Relaxed point defects in Sc4ZnGeS12Ga2 (P21)

Each is one defect in a periodic cell, named by the atoms that it adds and removes. Nearby atoms may have rearranged, and its site needn't be the most stable one. Unless it was free, the lattice is the bulk crystal's, which may come from another functional.

One interstitial Ge atom (Ga8Ge5S48Sc16Zn4, charge +2), loosely relaxed in r2SCAN:
81
Lattice="-7.4184 0 -10.0426 7.4469 0 -10.0377 7.4326 -12.3532 0.0024" pbc="T T T"
S 6.534 -11.063 -19.794
Sc 2.78 -4.771 -18.673
Ge -0.995 -0.386 -16.941
S 0.961 -4.948 -16.795
S 4.654 -4.937 -16.805
S 4.689 -10.181 -16.478
S 8.373 -10.176 -16.472
Sc 4.708 -7.516 -16.49
S 0.856 -1.42 -15.427
Ga 2.795 -9.829 -15.178
Ga 6.528 -9.757 -15.136
Ga 4.656 -3.627 -14.958
Ga 0.921 -3.711 -14.922
S 2.815 -7.588 -14.812
S 6.532 -7.545 -14.728
S -0.923 -4.003 -13.594
S 6.512 -3.977 -13.622
S 2.786 -3.938 -13.626
Sc 2.803 -1.324 -13.632
Sc -0.879 -1.4 -13.485
S 2.833 -11.118 -13.314
S 6.51 -11.117 -13.325
S 10.254 -11.115 -13.315
S 0.983 -1.224 -11.804
S -2.804 -1.23 -11.726
S 4.652 -1.225 -11.73
Sc 0.917 -10.991 -11.468
Sc 8.341 -10.98 -11.456
S 0.986 -8.372 -11.496
S 8.443 -8.353 -11.511
S 4.594 -8.316 -11.486
Sc 4.71 -10.907 -11.427
Sc 12.13 -10.912 -11.439
S -2.773 -4.67 -10.381
S 4.673 -4.648 -10.368
S 0.95 -4.857 -10.305
S 8.368 -4.853 -10.292
Ge 2.785 -8.669 -10.226
Ge 10.228 -8.666 -10.224
Zn -0.898 -8.75 -10.093
Zn 6.537 -8.741 -10.148
Zn 0.917 -2.573 -9.964
Zn 8.498 -2.584 -10.02
Ge -2.744 -2.508 -9.855
Ge 4.591 -2.493 -9.882
S 6.526 -11.03 -9.781
S 2.802 -10.843 -9.703
S 10.237 -10.841 -9.701
Sc 6.562 -4.954 -8.597
Sc -0.873 -4.836 -8.617
Sc 2.742 -4.774 -8.634
S -0.963 -2.179 -8.584
S 6.483 -2.228 -8.634
S -4.55 -2.147 -8.594
S 2.844 -2.132 -8.583
S 2.811 -7.417 -8.354
S -0.922 -7.4 -8.271
S 6.512 -7.45 -8.279
S 10.244 -7.419 -8.35
S 4.65 -4.968 -6.773
S 0.956 -4.914 -6.753
S 4.657 -10.201 -6.482
S 8.376 -10.211 -6.474
Sc 0.908 -7.54 -6.454
Sc 4.694 -7.589 -6.44
Sc 8.342 -7.608 -6.446
S 0.938 -1.4 -5.352
S -2.795 -1.374 -5.293
S 4.715 -1.405 -5.328
Ga 6.511 -9.856 -5.164
Ga 2.827 -9.822 -5.141
Ga 4.667 -3.71 -4.915
Ga 0.936 -3.641 -4.885
S 2.794 -7.58 -4.77
S 6.521 -7.621 -4.706
S 2.819 -3.937 -3.584
Sc -0.897 -1.371 -3.62
Sc 2.703 -1.32 -3.577
S 6.493 -11.104 -3.271
S 0.929 -1.219 -1.778
S 4.604 -8.329 -1.428

One interstitial Ge atom (Ga8Ge5S48Sc16Zn4, charge +3, atomic moments summing to 0.7 μB), loosely relaxed in r2SCAN:
81
Lattice="-7.4184 0 -10.0426 7.4469 0 -10.0377 7.4326 -12.3532 0.0024" pbc="T T T"
S 6.589 -11.038 -19.9
Zn 0.92 -1.917 -19.692
Sc 2.849 -4.484 -18.451
S 0.967 -4.978 -16.716
S 4.66 -4.976 -16.725
S 4.668 -10.181 -16.618
S 8.389 -10.242 -16.603
Sc 4.773 -7.579 -16.431
S 0.942 -1.53 -15.356
Ga 2.83 -9.889 -15.267
Ga 6.535 -9.923 -15.289
S 6.571 -7.683 -14.762
S 2.816 -7.636 -14.841
Ga 0.958 -3.744 -14.785
Ga 4.664 -3.705 -14.828
Sc -0.879 -1.452 -13.622
Sc 2.774 -1.43 -13.632
S -0.921 -4.069 -13.51
S 2.822 -4.058 -13.498
S 6.53 -4.072 -13.53
S 2.839 -11.169 -13.404
S 10.26 -11.163 -13.361
S 6.533 -11.15 -13.381
S 0.955 -1.29 -11.793
S 4.663 -1.26 -11.72
S -2.788 -1.242 -11.717
Sc 0.938 -10.967 -11.578
Sc 4.688 -10.967 -11.555
Sc 12.232 -10.999 -11.553
S 8.541 -8.419 -11.635
S 1.016 -8.317 -11.565
Sc 8.347 -11.161 -11.526
S 4.598 -8.32 -11.539
Ge 10.419 -8.811 -10.386
Ge 2.778 -8.657 -10.276
S 0.928 -4.846 -10.252
S -2.852 -4.579 -10.255
Zn -0.828 -8.749 -10.154
S 4.717 -4.588 -10.23
S 8.338 -4.495 -10.162
Zn 6.238 -8.926 -10.036
Ge 8.247 -6.721 -9.958
Zn 0.908 -2.56 -9.909
S 6.519 -11.117 -9.83
S 10.299 -10.904 -9.781
S 2.816 -10.829 -9.788
Ge -2.73 -2.394 -9.804
Ge 4.619 -2.398 -9.799
S 10.116 -7.326 -8.6
Sc -0.877 -4.807 -8.569
Sc 2.72 -4.723 -8.586
S -0.958 -2.147 -8.51
S 2.817 -2.102 -8.543
S -4.515 -1.953 -8.464
S 2.839 -7.405 -8.391
S 6.559 -7.298 -8.416
S 6.368 -1.976 -8.425
S -0.985 -7.401 -8.318
Sc 6.444 -4.522 -8.346
S 0.94 -4.976 -6.717
S 4.596 -4.986 -6.666
S 4.643 -10.189 -6.579
S 8.382 -10.19 -6.57
Sc 0.893 -7.618 -6.54
Sc 4.595 -7.595 -6.39
Sc 8.345 -7.62 -6.382
Ga 6.5 -9.909 -5.263
S 0.935 -1.507 -5.306
Ga 2.782 -9.919 -5.22
S -2.766 -1.471 -5.233
S 4.646 -1.481 -5.229
S 2.749 -7.661 -4.787
Ga 0.937 -3.737 -4.817
Ga 4.633 -3.711 -4.772
S 6.495 -7.669 -4.747
Sc -0.873 -1.46 -3.572
Sc 2.748 -1.436 -3.574
S 2.774 -4.062 -3.475
S 6.532 -11.162 -3.386
S 0.948 -1.205 -1.73
S 4.714 -8.357 -1.575

One interstitial Ge atom (Ga8Ge5S48Sc16Zn4, charge +1, atomic moments summing to 0.7 μB), loosely relaxed in r2SCAN:
81
Lattice="-7.4184 0 -10.0426 7.4469 0 -10.0377 7.4326 -12.3532 0.0024" pbc="T T T"
S 6.518 -11.072 -19.835
Sc 2.774 -4.772 -18.673
Ge -0.935 -0.476 -16.915
S 0.978 -4.967 -16.776
S 4.652 -4.948 -16.809
S 4.673 -10.172 -16.495
S 8.37 -10.169 -16.498
Sc 4.703 -7.524 -16.492
S 0.87 -1.429 -15.403
Ga 2.798 -9.825 -15.183
Ga 6.521 -9.779 -15.163
Ga 4.658 -3.621 -14.973
Ga 0.938 -3.716 -14.909
S 2.812 -7.586 -14.81
S 6.528 -7.566 -14.736
S -0.908 -4.012 -13.573
S 6.5 -3.96 -13.621
S 2.803 -3.924 -13.624
Sc 2.86 -1.285 -13.634
Sc -0.857 -1.412 -13.463
S 2.835 -11.121 -13.32
S 6.507 -11.125 -13.335
S 10.217 -11.072 -13.345
S 4.644 -1.155 -11.859
S 1.006 -1.22 -11.791
S -2.806 -1.234 -11.724
Sc 0.911 -10.999 -11.474
Sc 8.342 -10.982 -11.466
Sc 12.129 -10.938 -11.517
S 0.989 -8.375 -11.492
S 8.442 -8.351 -11.51
S 4.596 -8.322 -11.477
Sc 4.71 -10.911 -11.438
S -2.779 -4.672 -10.381
S 0.942 -4.86 -10.301
S 8.362 -4.848 -10.279
S 4.673 -4.655 -10.292
Ge 2.784 -8.672 -10.219
Ge 10.238 -8.673 -10.237
Zn -0.909 -8.764 -10.106
Zn 6.542 -8.743 -10.14
Zn 8.471 -2.574 -9.983
Zn 0.931 -2.576 -9.941
Ge -2.743 -2.51 -9.851
S 6.525 -11.034 -9.791
Ge 4.598 -2.437 -9.833
S 2.801 -10.852 -9.713
S 10.251 -10.848 -9.734
Sc 6.55 -4.937 -8.574
Sc -0.87 -4.84 -8.622
Sc 2.751 -4.753 -8.621
S -0.967 -2.184 -8.58
S -4.546 -2.148 -8.593
S 6.573 -2.289 -8.482
S 2.781 -2.186 -8.496
S 10.245 -7.422 -8.36
S 6.514 -7.457 -8.272
S -0.932 -7.407 -8.282
S 2.803 -7.429 -8.346
S 4.647 -4.975 -6.741
S 0.934 -4.929 -6.74
S 4.651 -10.187 -6.494
S 8.386 -10.199 -6.491
Sc 8.345 -7.593 -6.455
Sc 0.899 -7.53 -6.469
Sc 4.692 -7.576 -6.448
S -2.793 -1.383 -5.366
S 0.94 -1.394 -5.351
S 4.724 -1.42 -5.295
Ga 2.811 -9.798 -5.165
Ga 6.517 -9.834 -5.195
Ga 4.67 -3.715 -4.885
Ga 0.917 -3.63 -4.887
S 2.786 -7.562 -4.784
S 6.523 -7.607 -4.716
S 2.802 -3.939 -3.577
Sc -0.945 -1.338 -3.631
Sc 2.684 -1.329 -3.567
S 6.526 -11.067 -3.308
S 0.907 -1.226 -1.768
S 4.602 -8.321 -1.446

S in place of one Zn atom (Ga8Ge4S49Sc16Zn3, charge +2), loosely relaxed in r2SCAN:
80
Lattice="-7.4184 0 -10.0426 7.4469 0 -10.0377 7.4326 -12.3532 0.0024" pbc="T T T"
S 6.536 -11.003 -19.849
Sc 2.759 -4.801 -18.648
S 0.996 -4.961 -16.755
S 4.652 -4.958 -16.754
S 4.67 -10.226 -16.572
S 8.392 -10.243 -16.561
Sc 4.716 -7.626 -16.517
Ga 6.528 -9.907 -15.257
S 0.966 -1.459 -15.291
Ga 2.82 -9.861 -15.23
S 2.828 -7.612 -14.852
Ga 0.954 -3.706 -14.868
S 6.545 -7.67 -14.792
Ga 4.673 -3.721 -14.843
Sc -0.984 -1.434 -13.721
S -0.931 -4.021 -13.576
Sc 2.848 -1.445 -13.624
S 2.802 -4.05 -13.534
S 6.523 -4.056 -13.532
S 6.516 -11.165 -13.356
S 2.82 -11.142 -13.358
S 10.211 -11.213 -13.311
S -2.814 -1.231 -11.779
S 4.64 -1.252 -11.658
S 0.793 -1.242 -11.712
S 0.995 -8.307 -11.552
Sc 0.9 -10.971 -11.505
Sc 4.686 -10.872 -11.494
Sc 12.133 -10.927 -11.458
Sc 8.316 -10.847 -11.485
S 4.598 -8.287 -11.534
S 8.427 -8.294 -11.531
Ge 2.785 -8.621 -10.27
Ge 10.227 -8.644 -10.256
S 8.408 -4.902 -10.29
S -2.727 -4.726 -10.349
S 4.676 -4.648 -10.299
S 0.911 -4.218 -10.275
Zn -0.908 -8.725 -10.188
Zn 6.508 -8.69 -10.153
Ge -2.892 -2.55 -9.997
Zn 8.391 -2.61 -10.004
S 0.764 -2.214 -9.869
S 6.505 -10.991 -9.826
Ge 4.805 -2.478 -9.76
S 2.799 -10.791 -9.748
S 10.209 -10.82 -9.741
Sc 6.611 -4.857 -8.578
S -4.562 -2.173 -8.623
S -1.118 -2.062 -8.644
Sc 2.913 -4.611 -8.459
S 6.622 -2.204 -8.539
S 10.25 -7.432 -8.364
S -0.9 -7.346 -8.357
S 2.78 -7.324 -8.424
Sc -0.958 -4.851 -8.448
S 6.506 -7.416 -8.287
S 3.179 -2.13 -8.318
S 4.698 -5.02 -6.693
S 0.964 -4.946 -6.732
S 4.638 -10.259 -6.504
S 8.375 -10.227 -6.506
Sc 0.923 -7.633 -6.489
Sc 4.678 -7.646 -6.478
Sc 8.327 -7.623 -6.463
S 0.872 -1.48 -5.341
S 4.611 -1.465 -5.315
Ga 2.787 -9.914 -5.167
Ga 6.505 -9.896 -5.203
S -2.781 -1.477 -5.248
Ga 4.612 -3.708 -4.857
S 2.783 -7.662 -4.799
Ga 0.916 -3.707 -4.825
S 6.501 -7.663 -4.734
Sc 2.704 -1.381 -3.628
S 2.775 -4.021 -3.518
Sc -0.885 -1.414 -3.53
S 6.477 -11.139 -3.307
S 0.95 -1.215 -1.754
S 4.574 -8.319 -1.493

S in place of one Zn atom (Ga8Ge4S49Sc16Zn3, charge +1, atomic moments summing to 0.7 μB), loosely relaxed in r2SCAN:
80
Lattice="-7.4184 0 -10.0426 7.4469 0 -10.0377 7.4326 -12.3532 0.0024" pbc="T T T"
S 6.54 -11.008 -19.859
Sc 2.717 -4.799 -18.651
S 0.951 -4.984 -16.765
S 4.596 -5.018 -16.736
S 4.664 -10.245 -16.573
S 8.389 -10.229 -16.577
Sc 4.707 -7.639 -16.53
S 0.974 -1.467 -15.371
Ga 6.525 -9.901 -15.268
Ga 2.818 -9.886 -15.224
S 2.814 -7.64 -14.855
Ga 0.97 -3.702 -14.897
Ga 4.688 -3.726 -14.87
S 6.537 -7.667 -14.804
Sc -0.882 -1.42 -13.673
Sc 2.856 -1.421 -13.689
S -0.888 -4.023 -13.575
S 2.816 -4.029 -13.561
S 6.538 -4.057 -13.546
S 10.258 -11.177 -13.368
S 6.51 -11.143 -13.366
S 2.834 -11.157 -13.34
S 1.005 -1.216 -11.869
S -2.744 -1.257 -11.667
S 4.67 -1.242 -11.698
Sc 0.914 -10.976 -11.502
Sc 4.707 -10.922 -11.473
Sc 8.348 -10.924 -11.532
Sc 12.151 -10.93 -11.484
S 1.007 -8.319 -11.545
S 4.618 -8.323 -11.523
S 8.436 -8.333 -11.547
Ge 10.234 -8.665 -10.273
Ge 2.8 -8.624 -10.261
S 8.363 -4.906 -10.298
S -2.775 -4.668 -10.305
S 4.62 -4.617 -10.302
S 0.848 -4.218 -10.261
Zn -0.903 -8.723 -10.177
Zn 6.538 -8.738 -10.154
Zn 8.357 -2.615 -9.992
S 0.548 -2.21 -9.967
S 6.553 -11.045 -9.837
S 10.233 -10.839 -9.767
Ge -2.882 -2.501 -9.793
Ge 4.749 -2.438 -9.774
S 2.807 -10.795 -9.735
Sc 6.562 -4.846 -8.595
S -4.681 -2.178 -8.56
Sc 2.843 -4.526 -8.477
S 6.572 -2.2 -8.547
S 10.24 -7.446 -8.381
S 2.776 -7.297 -8.438
Sc -0.994 -4.8 -8.44
S 3.114 -2.051 -8.366
S -0.912 -7.352 -8.349
S 6.502 -7.421 -8.308
S -1.249 -2.202 -8.288
S 4.662 -4.981 -6.709
S 0.952 -4.946 -6.719
S 4.647 -10.228 -6.535
S 8.376 -10.241 -6.509
Sc 0.913 -7.615 -6.51
Sc 4.676 -7.607 -6.502
Sc 8.326 -7.633 -6.48
S -2.719 -1.484 -5.276
S 0.951 -1.478 -5.297
Ga 2.797 -9.88 -5.202
Ga 6.502 -9.89 -5.215
S 4.649 -1.446 -5.245
S 6.497 -7.657 -4.751
S 2.786 -7.635 -4.821
Ga 0.955 -3.706 -4.813
Ga 4.653 -3.691 -4.843
S 2.813 -4.043 -3.507
Sc -0.854 -1.423 -3.539
Sc 2.766 -1.406 -3.546
S 6.503 -11.138 -3.323
S 0.961 -1.215 -1.735
S 4.588 -8.319 -1.499

S in place of one Sc atom (Ga8Ge4S49Sc15Zn4, charge +1), loosely relaxed in r2SCAN:
80
Lattice="-7.4184 0 -10.0426 7.4469 0 -10.0377 7.4326 -12.3532 0.0024" pbc="T T T"
S 6.535 -11.024 -19.854
Sc 2.78 -4.739 -18.651
S 4.662 -4.969 -16.777
S 0.97 -4.947 -16.772
S 4.684 -10.221 -16.579
S 8.402 -10.193 -16.538
Sc 4.707 -7.587 -16.51
Ga 2.814 -9.91 -15.27
S 0.855 -1.422 -15.348
Ga 6.524 -9.868 -15.247
Ga 0.94 -3.663 -14.912
Ga 4.654 -3.645 -14.942
S 2.805 -7.675 -14.831
S 6.531 -7.636 -14.772
Sc 2.761 -1.352 -13.669
S -0.928 -4.001 -13.593
S 2.805 -3.971 -13.604
S 6.515 -3.993 -13.588
Sc -0.873 -1.381 -13.496
S 2.808 -11.269 -13.413
S 6.502 -11.114 -13.347
S 10.255 -11.119 -13.343
S 0.985 -1.214 -11.787
S -2.793 -1.245 -11.691
S 4.622 -1.222 -11.708
S 1.006 -8.37 -11.551
Sc 0.903 -11.01 -11.491
Sc 4.707 -10.957 -11.457
Sc 8.342 -10.974 -11.491
Sc 12.137 -10.893 -11.467
S 4.594 -8.347 -11.531
S 8.433 -8.342 -11.529
S 4.671 -4.648 -10.357
Ge 2.79 -8.666 -10.261
S 0.946 -4.845 -10.281
S 8.389 -4.838 -10.278
S -2.76 -4.639 -10.343
Zn -0.891 -8.727 -10.15
Zn 6.525 -8.734 -10.154
Ge 10.222 -8.648 -10.247
Zn 0.934 -2.556 -9.944
Zn 8.389 -2.549 -9.937
S 6.522 -11.027 -9.809
Ge -2.744 -2.467 -9.811
Ge 4.679 -2.48 -9.831
S 2.798 -10.836 -9.739
S 10.236 -10.822 -9.734
Sc -0.877 -4.826 -8.596
Sc 6.576 -4.824 -8.598
Sc 2.762 -4.742 -8.637
S 6.47 -2.162 -8.558
S -4.562 -2.136 -8.559
S 2.867 -2.136 -8.581
S -0.94 -2.175 -8.536
S 2.81 -7.405 -8.386
S 10.244 -7.406 -8.368
S -0.921 -7.396 -8.304
S 6.504 -7.394 -8.31
S 0.965 -4.912 -6.726
S 4.638 -4.942 -6.741
S 4.635 -10.186 -6.513
S 8.352 -10.227 -6.533
Sc 0.9 -7.591 -6.485
Sc 4.696 -7.57 -6.479
Sc 8.335 -7.604 -6.482
S -2.704 -1.394 -5.25
Ga 6.498 -9.865 -5.211
Ga 2.803 -9.817 -5.161
S 1.153 -1.391 -5.17
S 4.458 -1.386 -5.159
Ga 4.662 -3.685 -4.885
S 2.793 -7.563 -4.801
Ga 0.915 -3.718 -4.836
S 6.519 -7.634 -4.736
S 2.742 -1.395 -3.693
S 2.791 -3.833 -3.5
Sc -0.916 -1.376 -3.447
S 6.494 -11.109 -3.311
S 0.961 -1.225 -1.754
S 4.588 -8.3 -1.465

S in place of one Sc atom (Ga8Ge4S49Sc15Zn4, charge -1), loosely relaxed in r2SCAN:
80
Lattice="-7.4184 0 -10.0426 7.4469 0 -10.0377 7.4326 -12.3532 0.0024" pbc="T T T"
S 6.398 -10.807 -19.734
Sc 2.763 -4.727 -18.638
S 0.948 -4.945 -16.776
S 4.653 -4.94 -16.787
S 8.358 -10.193 -16.562
S 4.651 -10.18 -16.537
Sc 4.695 -7.534 -16.528
S 0.915 -1.464 -15.372
Ga 6.509 -9.852 -15.24
Ga 2.81 -9.831 -15.199
Ga 0.941 -3.688 -14.896
Ga 4.66 -3.658 -14.914
S 2.807 -7.587 -14.828
S 6.516 -7.621 -14.771
S 6.549 -4.055 -13.64
S -0.923 -4.023 -13.58
S 2.786 -4.043 -13.619
Sc -0.863 -1.411 -13.602
Sc 2.786 -1.366 -13.64
S 10.217 -11.161 -13.371
S 2.817 -11.121 -13.327
S 6.482 -11.102 -13.342
S 4.679 -1.672 -11.932
S 0.978 -1.197 -11.79
S -2.78 -1.229 -11.699
Sc 0.811 -10.961 -11.616
Sc 8.397 -10.964 -11.61
S 0.993 -8.317 -11.567
S 4.597 -8.35 -11.476
S 8.429 -8.324 -11.535
Sc 4.707 -10.936 -11.427
S 12.073 -11.182 -10.762
Ge 10.322 -8.435 -10.351
Ge 2.751 -8.667 -10.257
Zn -1.024 -8.527 -10.296
S 0.927 -4.858 -10.287
S 8.386 -4.853 -10.277
S 4.661 -4.849 -10.313
S -2.78 -4.62 -10.339
Zn 6.559 -8.734 -10.131
Zn 0.933 -2.565 -9.974
Ge 4.678 -2.632 -9.966
Zn 8.365 -2.562 -9.968
S 6.601 -11.027 -9.842
S 2.698 -10.843 -9.772
Ge -2.759 -2.46 -9.806
S 10.432 -10.639 -9.66
S 2.904 -2.189 -8.672
Sc 6.558 -4.854 -8.586
Sc -0.878 -4.812 -8.585
Sc 2.752 -4.78 -8.623
S -0.945 -2.159 -8.557
S 6.424 -2.217 -8.643
S -4.589 -2.114 -8.575
S 2.791 -7.443 -8.369
S 10.208 -7.353 -8.351
S -0.931 -7.37 -8.302
S 6.499 -7.423 -8.278
S 0.969 -4.951 -6.752
S 4.636 -4.969 -6.733
S 4.642 -10.194 -6.508
S 8.386 -10.189 -6.504
Sc 0.884 -7.586 -6.485
Sc 8.33 -7.581 -6.465
Sc 4.684 -7.592 -6.444
S 0.964 -1.464 -5.338
S -2.778 -1.427 -5.305
Ga 2.779 -9.878 -5.161
Ga 6.508 -9.901 -5.169
S 4.656 -1.418 -5.236
Ga 0.956 -3.693 -4.87
Ga 4.642 -3.668 -4.873
S 2.765 -7.618 -4.805
S 6.516 -7.648 -4.721
Sc -0.898 -1.388 -3.6
Sc 2.744 -1.388 -3.569
S 2.799 -4.016 -3.533
S 6.459 -11.156 -3.326
S 0.921 -1.185 -1.742
S 4.575 -7.845 -1.5

S in place of one Sc atom (Ga8Ge4S49Sc15Zn4, charge -3), loosely relaxed in r2SCAN:
80
Lattice="-7.4184 0 -10.0426 7.4469 0 -10.0377 7.4326 -12.3532 0.0024" pbc="T T T"
S 6.509 -10.98 -19.87
Sc 2.809 -4.571 -18.617
S 0.936 -4.962 -16.745
S 4.663 -4.952 -16.725
S 8.381 -10.25 -16.629
Sc 4.714 -7.53 -16.569
S 4.627 -10.167 -16.548
Ga 6.536 -9.851 -15.309
S 0.858 -1.459 -15.299
Ga 2.797 -9.712 -15.2
S 2.795 -7.453 -14.931
Ga 0.899 -3.689 -14.87
Ga 4.684 -3.675 -14.863
S 6.553 -7.632 -14.821
S 2.791 -4.013 -13.568
Sc 2.716 -1.415 -13.605
S -0.922 -4.067 -13.535
S 6.537 -4.078 -13.533
Sc -1.04 -1.41 -13.511
S 10.259 -11.167 -13.381
S 6.563 -11.093 -13.444
S 2.744 -10.684 -13.241
S -2.872 -1.06 -12.014
Sc 4.678 -10.974 -11.652
S 4.651 -1.25 -11.704
S 0.916 -1.23 -11.748
S 8.437 -8.344 -11.564
Sc 0.929 -10.996 -11.535
Sc 8.317 -11.009 -11.536
Sc 12.154 -10.924 -11.505
S 0.959 -8.274 -11.503
S 4.622 -8.224 -11.533
Ge 2.804 -8.643 -10.324
Ge 10.219 -8.64 -10.275
S 4.66 -4.65 -10.33
Zn 6.51 -8.73 -10.202
S 0.951 -4.796 -10.244
S 8.385 -4.767 -10.25
S -2.74 -4.32 -10.173
Zn -0.915 -8.694 -10.147
S 6.502 -11.006 -9.887
Zn 8.397 -2.456 -9.862
S 2.829 -10.8 -9.788
S 10.232 -10.823 -9.783
Zn 0.892 -2.502 -9.824
Ge 4.674 -2.479 -9.811
Ge -2.708 -2.02 -9.54
Sc 2.74 -4.754 -8.586
Sc 6.583 -4.806 -8.591
S 2.883 -2.134 -8.558
Sc -0.885 -4.676 -8.529
S 6.43 -2.166 -8.507
S 2.818 -7.422 -8.42
S 6.518 -7.4 -8.351
S 10.242 -7.388 -8.413
S -0.939 -7.366 -8.319
S -4.798 -2.155 -8.251
S -0.687 -2.242 -8.143
S 4.666 -5.046 -6.751
S 0.991 -5.046 -6.69
S 4.68 -10.267 -6.571
Sc 0.908 -7.608 -6.557
S 8.399 -10.187 -6.52
Sc 4.692 -7.616 -6.539
Sc 8.334 -7.557 -6.546
S 4.482 -1.696 -5.369
Ga 2.803 -9.936 -5.26
S 1.12 -1.67 -5.316
Ga 6.518 -9.895 -5.234
S -2.715 -1.434 -5.148
S 2.803 -7.716 -4.86
S 6.506 -7.669 -4.776
Ga 1.083 -3.908 -4.703
Ga 4.55 -3.941 -4.742
S 2.867 -1.278 -4.129
S 2.822 -4.571 -3.479
Sc -0.771 -1.474 -3.446
S 6.503 -11.157 -3.35
S 0.945 -1.167 -1.7
S 4.581 -8.312 -1.5

S in place of one Ga atom (Ga7Ge4S49Sc16Zn4, charge +3), loosely relaxed in r2SCAN:
80
Lattice="-7.4184 0 -10.0426 7.4469 0 -10.0377 7.4326 -12.3532 0.0024" pbc="T T T"
S 6.567 -10.986 -19.781
Sc 2.773 -4.725 -18.678
S 0.962 -4.957 -16.796
S 4.672 -4.965 -16.813
S 4.697 -10.198 -16.536
Sc 4.676 -7.537 -16.542
S 8.615 -10.245 -16.386
S 0.957 -1.498 -15.368
Ga 2.81 -9.862 -15.195
Ga 6.377 -9.788 -15.071
Ga 0.949 -3.737 -14.897
Ga 4.695 -3.71 -14.932
S 2.802 -7.613 -14.846
S 6.574 -7.583 -14.793
Sc 2.794 -1.565 -13.664
S -0.894 -4.054 -13.564
S 2.829 -4.091 -13.598
S 6.528 -4.063 -13.575
Sc -0.853 -1.452 -13.611
S 10.206 -11.038 -13.532
S 2.812 -11.157 -13.339
S 6.5 -11.131 -13.311
S 1.029 -1.128 -11.829
S -2.76 -1.236 -11.713
S 4.642 -1.189 -11.743
S 1.002 -8.349 -11.562
Sc 0.927 -11.025 -11.479
S 4.573 -8.311 -11.534
S 8.411 -8.344 -11.538
Sc 8.229 -10.959 -11.389
Sc 4.656 -10.94 -11.447
Sc 12.213 -10.917 -11.368
S -2.763 -4.65 -10.362
S 4.661 -4.608 -10.369
Ge 2.774 -8.652 -10.271
Ge 10.213 -8.656 -10.27
S 0.951 -4.792 -10.309
S 8.368 -4.848 -10.283
Zn -0.877 -8.704 -10.197
Zn 6.483 -8.694 -10.188
Zn 0.955 -2.485 -9.973
Zn 8.365 -2.55 -9.935
S 10.221 -10.838 -9.773
Ge -2.757 -2.474 -9.836
Ge 4.665 -2.434 -9.843
S 6.457 -10.977 -9.736
S 2.784 -10.813 -9.7
Sc 2.757 -4.684 -8.663
Sc -0.869 -4.759 -8.635
Sc 6.559 -4.766 -8.618
S -4.568 -2.134 -8.58
S -0.951 -2.149 -8.575
S 2.861 -2.096 -8.578
S 6.458 -2.148 -8.561
S 2.799 -7.399 -8.37
S 10.236 -7.425 -8.388
S -0.926 -7.41 -8.327
S 6.498 -7.411 -8.314
S 4.619 -4.951 -6.731
S 0.977 -4.95 -6.73
Sc 0.828 -7.467 -6.605
Sc 4.749 -7.441 -6.587
S 8.322 -10.207 -6.476
Sc 8.354 -7.562 -6.502
S 4.412 -10.248 -6.354
S -2.759 -1.455 -5.262
S 0.948 -1.479 -5.312
S 4.671 -1.444 -5.237
S 2.794 -9.849 -5.142
Ga 6.616 -9.792 -5.031
Ga 0.955 -3.699 -4.821
Ga 4.661 -3.676 -4.833
S 2.787 -7.888 -4.688
S 6.462 -7.583 -4.749
Sc -0.869 -1.463 -3.569
Sc 2.768 -1.427 -3.564
S 2.809 -4.082 -3.524
S 6.466 -11.141 -3.274
S 0.944 -1.225 -1.743
S 4.585 -8.324 -1.484

S in place of one Ga atom (Ga7Ge4S49Sc16Zn4, charge +1), loosely relaxed in r2SCAN:
80
Lattice="-7.4184 0 -10.0426 7.4469 0 -10.0377 7.4326 -12.3532 0.0024" pbc="T T T"
S 6.548 -11.002 -19.715
Sc 2.781 -4.686 -18.63
S 0.953 -4.955 -16.754
S 4.65 -4.951 -16.749
S 4.668 -10.19 -16.579
S 8.436 -10.198 -16.54
Sc 4.723 -7.545 -16.506
S 0.945 -1.473 -15.337
Ga 2.819 -9.857 -15.242
Ga 6.527 -9.877 -15.244
S 2.747 -7.617 -14.881
Ga 0.962 -3.7 -14.857
Ga 4.676 -3.665 -14.871
S 6.543 -7.647 -14.76
S -0.916 -4.067 -13.571
Sc -0.872 -1.435 -13.589
Sc 2.768 -1.417 -13.591
S 2.814 -4.038 -13.55
S 6.517 -4.034 -13.533
S 2.76 -11.129 -13.375
S 6.509 -11.134 -13.368
S 10.294 -11.148 -13.323
S 0.952 -1.206 -11.766
S -2.778 -1.218 -11.702
S 4.581 -8.288 -11.555
S 8.445 -8.331 -11.568
S 4.618 -1.256 -11.647
Sc 8.333 -10.99 -11.499
Sc 4.688 -10.907 -11.511
S 0.969 -8.357 -11.532
Sc 0.849 -11.025 -11.445
Sc 12.173 -10.965 -11.359
Ge 2.778 -8.653 -10.298
Ge 10.224 -8.65 -10.279
S 4.645 -4.652 -10.313
S -2.769 -4.617 -10.322
Zn 6.525 -8.693 -10.219
S 0.932 -4.82 -10.248
S 8.389 -4.811 -10.249
Zn -0.895 -8.731 -10.103
Zn 0.929 -2.526 -9.914
Zn 8.367 -2.524 -9.883
S 6.497 -10.975 -9.839
Ge 4.655 -2.483 -9.78
Ge -2.754 -2.443 -9.809
S 2.825 -10.806 -9.733
S 10.186 -10.802 -9.694
Sc -0.881 -4.783 -8.557
Sc 6.563 -4.776 -8.594
Sc 2.736 -4.713 -8.592
S 6.453 -2.163 -8.51
S -4.56 -2.097 -8.539
S -0.966 -2.139 -8.527
S 2.847 -2.129 -8.522
S 2.782 -7.4 -8.405
S 6.507 -7.373 -8.352
S 10.293 -7.361 -8.419
S -0.915 -7.375 -8.279
S 8.437 -10.143 -6.805
S 4.724 -10.17 -6.678
S 4.657 -4.96 -6.716
S 0.955 -4.937 -6.696
Sc 8.423 -7.559 -6.644
Sc 4.643 -7.494 -6.625
Sc 0.9 -7.559 -6.478
S 6.489 -10.005 -5.509
S 0.903 -1.444 -5.271
S -2.769 -1.42 -5.2
S 4.658 -1.434 -5.229
Ga 2.765 -9.828 -5.092
S 6.528 -8.06 -4.847
S 2.877 -7.599 -4.824
Ga 0.921 -3.675 -4.803
Ga 4.631 -3.669 -4.832
Sc 2.748 -1.393 -3.561
S 2.789 -4.026 -3.507
Sc -0.895 -1.382 -3.472
S 6.436 -11.182 -3.116
S 0.978 -1.232 -1.7
S 4.611 -8.343 -1.455
